Relaxed surfaces of Th2Fe2In (Cmmm)

Miller indices refer to the conventional cell with roughly a = 4.0 Å, b = 14.1 Å, c = 4.0 Å. A slab's termination, or an adsorbate's site, needn't be the most stable one. Unless it was free, the lattice is the bulk crystal's, which may come from another functional.

A (010) slab (16 Fe, 8 In and 16 Th atoms), relaxed in r2SCAN with the first 12 atoms held:
40
Lattice="4.1305 0 0 0 15.7486 0 0 0 27.9393" pbc="T T F"
In 0 1.956 12.987
In 0 5.918 12.987
In 0 9.83 12.987
In 0 13.793 12.987
Th 2.065 0 14.966
Th 2.065 3.937 14.953
Th 2.065 7.874 14.966
Th 2.065 11.811 14.953
Fe 0 2.003 15.921
Fe 0 5.871 15.921
Fe 0 9.877 15.921
Fe 0 13.746 15.921
Th 0 3.937 7.888
Th 0 11.811 7.888
Th 0 0 7.957
Th 0 7.874 7.957
Fe 2.065 2.008 8.815
Fe 2.065 5.867 8.815
Fe 2.065 9.882 8.815
Fe 2.065 13.741 8.815
Fe 0 2.021 10.055
Fe 0 5.853 10.055
Fe 0 9.895 10.055
Fe 0 13.728 10.055
Th 2.065 0 11.042
Th 2.065 7.874 11.042
Th 2.065 3.937 11.052
Th 2.065 11.811 11.052
Fe 2.065 2.119 17.154
Fe 2.065 5.755 17.154
Fe 2.065 9.993 17.154
Fe 2.065 13.63 17.154
Th 0 0 18.075
Th 0 7.874 18.075
Th 0 3.937 18.304
Th 0 11.811 18.304
In 2.065 1.666 20.047
In 2.065 6.208 20.047
In 2.065 9.54 20.047
In 2.065 14.083 20.047

A (010) slab (16 Fe, 8 In and 16 Th atoms), relaxed in r2SCAN:
40
Lattice="4.1305 0 0 0 15.7486 0 0 0 29.9051" pbc="T T F"
In 2.065 6.229 7.948
In 2.065 9.52 7.948
Th 0 3.953 9.755
Th 0 11.795 9.756
Th 0 0 9.899
Th 0 7.874 9.935
Fe 2.065 2.002 10.784
Fe 2.065 5.766 10.801
Fe 2.065 9.982 10.802
Fe 2.065 13.746 10.784
Fe 0 1.995 12.015
Fe 0 13.755 12.015
Fe 0 5.787 12.054
Fe 0 9.96 12.055
Th 2.065 0 13.002
Th 2.065 3.917 13.011
Th 2.065 7.874 12.957
Th 2.065 11.831 13.011
In 0 5.939 14.936
In 0 9.809 14.936
In 0 1.935 14.969
In 0 13.813 14.969
Th 2.065 0 16.948
Th 2.065 3.957 16.895
Th 2.065 7.874 16.903
Th 2.065 11.791 16.894
Fe 0 2.087 17.851
Fe 0 5.88 17.89
Fe 0 9.868 17.89
Fe 0 13.663 17.85
Fe 2.065 2.108 19.104
Fe 2.065 5.873 19.121
Fe 2.065 9.877 19.121
Fe 2.065 13.641 19.103
Th 0 0.001 19.97
Th 0 7.875 20.006
Th 0 3.921 20.15
Th 0 11.828 20.149
In 2.065 1.645 21.957
In 2.065 14.103 21.957

A (041) slab (16 Fe, 8 In and 16 Th atoms), relaxed in r2SCAN:
40
Lattice="4.1305 0 0 0 21.2622 0 0 0 24.4529" pbc="T T F"
Fe 0 5.502 7.835
Fe 2.065 16.134 7.835
Th 0 8.219 8.24
Th 2.065 18.85 8.24
In 0 0.311 8.397
Th 2.065 3.161 8.425
In 2.065 10.942 8.397
Th 0 13.792 8.425
Fe 2.065 6.161 8.865
Fe 0 16.792 8.865
Fe 0 2.417 10.375
Fe 2.065 13.048 10.375
Th 0 5.394 10.785
Th 2.065 16.025 10.785
In 2.065 8.204 10.885
In 0 18.835 10.885
Th 2.065 0.311 11.093
Th 0 10.942 11.093
Fe 2.065 3.32 11.241
Fe 0 13.951 11.241
Fe 2.065 10.042 13.212
Fe 0 20.673 13.212
Th 0 2.421 13.36
Th 2.065 13.052 13.36
In 2.065 5.159 13.568
In 0 15.79 13.568
Th 0 7.969 13.667
Th 2.065 18.6 13.667
Fe 2.065 0.315 14.078
Fe 0 10.946 14.078
Fe 2.065 7.202 15.588
Fe 0 17.833 15.588
Th 2.065 10.202 16.028
Th 0 20.833 16.028
In 2.065 2.421 16.056
In 0 13.052 16.056
Th 0 5.144 16.213
Th 2.065 15.775 16.213
Fe 0 7.86 16.618
Fe 2.065 18.491 16.618

A (111) slab (32 Fe, 16 In and 32 Th atoms), relaxed in r2SCAN:
80
Lattice="7.4351 0 0 -2.8459 22.3591 0 0 0 25.2013" pbc="T T F"
Fe 4.169 8.793 8.025
Fe -0.971 19.973 8.025
Fe 3.011 3.265 8.101
Th 4.367 5.878 8.137
Fe 5.306 14.445 8.101
Th -0.773 17.057 8.137
Th 3.162 0.232 8.203
Th 5.456 11.412 8.203
In 5.723 2.604 8.394
In -0.549 8.219 8.387
In 0.583 13.784 8.394
In 1.745 19.398 8.387
Th 0.728 5.049 8.801
Th 1.908 10.613 8.844
Th 3.022 16.229 8.801
Th 4.202 21.793 8.844
Fe 1.1 2.102 8.905
Fe 2.26 7.659 8.892
Fe 3.395 13.282 8.905
Fe 4.555 18.838 8.892
Fe 2.836 5.958 10.505
Fe 5.13 17.138 10.505
Fe 1.706 0.49 10.649
Fe 4 11.67 10.649
Th 3.261 3.057 10.84
Th 4.392 8.648 10.826
Th 5.556 14.236 10.84
Th -0.748 19.827 10.826
In 5.718 5.503 11.203
In -0.574 11.069 11.205
In 0.578 16.683 11.203
In 1.72 22.249 11.205
Th 7.036 2.311 11.57
Th 0.773 7.875 11.598
Th 1.895 13.49 11.57
Th 3.068 19.054 11.598
Fe 1.088 4.903 11.781
Fe 2.231 10.528 11.802
Fe 3.383 16.083 11.781
Fe 4.525 21.708 11.802
Fe 1.762 3.207 13.4
Fe 2.905 8.832 13.42
Fe 4.057 14.387 13.4
Fe -2.235 20.011 13.42
Th 2.098 0.245 13.631
Th 3.22 5.86 13.603
Th 4.392 11.424 13.631
Th -1.921 17.04 13.603
In 4.567 2.666 13.996
In 5.71 8.232 13.998
In -0.573 13.845 13.996
In 0.57 19.411 13.998
Th -0.399 5.087 14.376
Th 0.732 10.678 14.361
Th 1.896 16.267 14.376
Th 3.027 21.858 14.361
Fe -0.007 2.065 14.553
Fe 2.287 13.245 14.553
Fe 1.158 7.777 14.697
Fe 3.452 18.957 14.697
Fe 0.598 0.453 16.296
Fe 1.733 6.076 16.309
Fe 2.893 11.633 16.296
Fe 4.028 17.256 16.309
Th 2.085 3.122 16.358
Th 3.266 8.686 16.4
Th 4.38 14.301 16.358
Th -1.875 19.865 16.4
In 4.542 5.516 16.814
In 5.705 11.131 16.808
In -0.598 16.696 16.814
In 0.564 22.311 16.808
Th 5.972 2.323 16.998
Th 0.832 13.503 16.998
Th -0.374 7.857 17.065
Fe 0.982 10.47 17.101
Th 1.921 19.037 17.065
Fe 3.276 21.649 17.101
Fe -0.176 4.942 17.176
Fe 2.119 16.121 17.176

A (131) slab (40 Fe, 20 In and 40 Th atoms), relaxed in r2SCAN:
100
Lattice="9.4553 0 0 1.3709 20.0944 0 0 0 27.831" pbc="T T F"
In 8.186 9.973 8.156
In 4.144 20.021 8.156
Th 5.696 1.487 8.904
Th 8.304 6.55 8.856
Th 1.654 11.534 8.904
Th 4.262 16.597 8.856
Fe 3.249 9.093 9.003
Fe 8.662 19.14 9.003
Fe 0.614 4.243 9.06
Fe 6.027 14.29 9.06
Th 9.293 1.175 9.328
Th 2.551 6.281 9.297
Fe 0.927 8.657 9.343
Th 5.251 11.222 9.328
Th 7.964 16.328 9.297
Fe 6.34 18.704 9.343
Fe 7.856 3.577 9.389
Fe 3.814 13.624 9.389
In 2.776 2.812 10.089
In 8.189 12.86 10.089
In 5.474 7.928 10.176
In 1.431 17.975 10.176
Fe 9.902 7.054 11.064
Fe 5.86 17.102 11.064
Fe 7.256 2.182 11.242
Th 5.569 4.597 11.179
Fe 3.214 12.23 11.242
Th 1.527 14.644 11.179
Th 8.273 9.598 11.39
Th 4.231 19.645 11.39
Th 9.401 4.239 11.727
Fe 7.611 6.709 11.723
Th 2.59 9.275 11.726
Th 5.359 14.286 11.727
Fe 3.568 16.757 11.723
Th 8.003 19.323 11.726
Fe 4.936 1.709 11.766
Fe 0.893 11.756 11.766
In 9.446 0.959 12.707
In 2.731 5.994 12.652
In 5.403 11.007 12.707
In 8.144 16.041 12.652
Fe 7.204 5.148 13.529
Fe 3.162 15.195 13.529
Fe 4.51 0.248 13.72
Th 2.836 2.652 13.684
Th 5.55 7.665 13.701
Fe 9.923 10.295 13.72
Th 8.249 12.699 13.684
Th 1.508 17.713 13.701
Th 6.584 2.296 14.147
Fe 4.91 4.7 14.111
Th 9.283 7.33 14.13
Th 2.542 12.343 14.147
Fe 10.323 14.748 14.111
Th 5.241 17.377 14.13
Fe 7.629 9.847 14.302
Fe 3.587 19.895 14.302
In 9.43 3.989 15.124
In 5.387 14.036 15.124
In 2.646 9.001 15.179
In 8.06 19.049 15.179
Th 9.474 0.71 16.104
Fe 4.485 3.239 16.065
Th 2.788 5.72 16.105
Fe 7.223 8.286 16.108
Th 5.432 10.757 16.104
Fe 9.898 13.286 16.065
Th 8.201 15.767 16.105
Fe 3.18 18.333 16.108
Th 6.56 5.398 16.441
Th 2.518 15.445 16.441
Fe 2.164 2.766 16.589
Fe 7.577 12.813 16.589
Th 3.851 0.352 16.652
Th 9.264 10.399 16.652
Fe 4.931 7.941 16.767
Fe 10.344 17.988 16.767
In 6.644 2.136 17.742
In 9.36 7.068 17.654
In 2.602 12.183 17.742
In 5.317 17.115 17.654
Fe 1.564 1.371 18.442
Fe 6.977 11.419 18.442
Th 9.583 3.774 18.502
Fe 4.451 6.339 18.488
Th 2.827 8.715 18.534
Th 5.54 13.821 18.502
Fe 9.864 16.386 18.488
Th 8.24 18.762 18.534
Fe 8.806 0.705 18.771
Fe 2.129 5.903 18.828
Fe 4.764 10.752 18.771
Fe 7.542 15.95 18.828
Th 3.724 3.462 18.927
Th 9.137 13.509 18.927
Th 6.529 8.446 18.975
Th 2.487 18.493 18.975
In 6.647 5.022 19.675
In 2.605 15.069 19.675
